Relaxed crystal structures

Mg4VO5 (R-3m), relaxed in r2SCANh:
{"group": "R-3m", "cell": {"a": 2.969, "c": 36.721}, "sites": [["V", "3a", 0, 0, 0], ["Mg", "6c", 0, 0, 0.1996], ["Mg", "6c", 0, 0, 0.4012], ["O", "6c", 0, 0, 0.1008], ["O", "6c", 0, 0, 0.2977], ["O", "3b", 0, 0, 0.5]]}
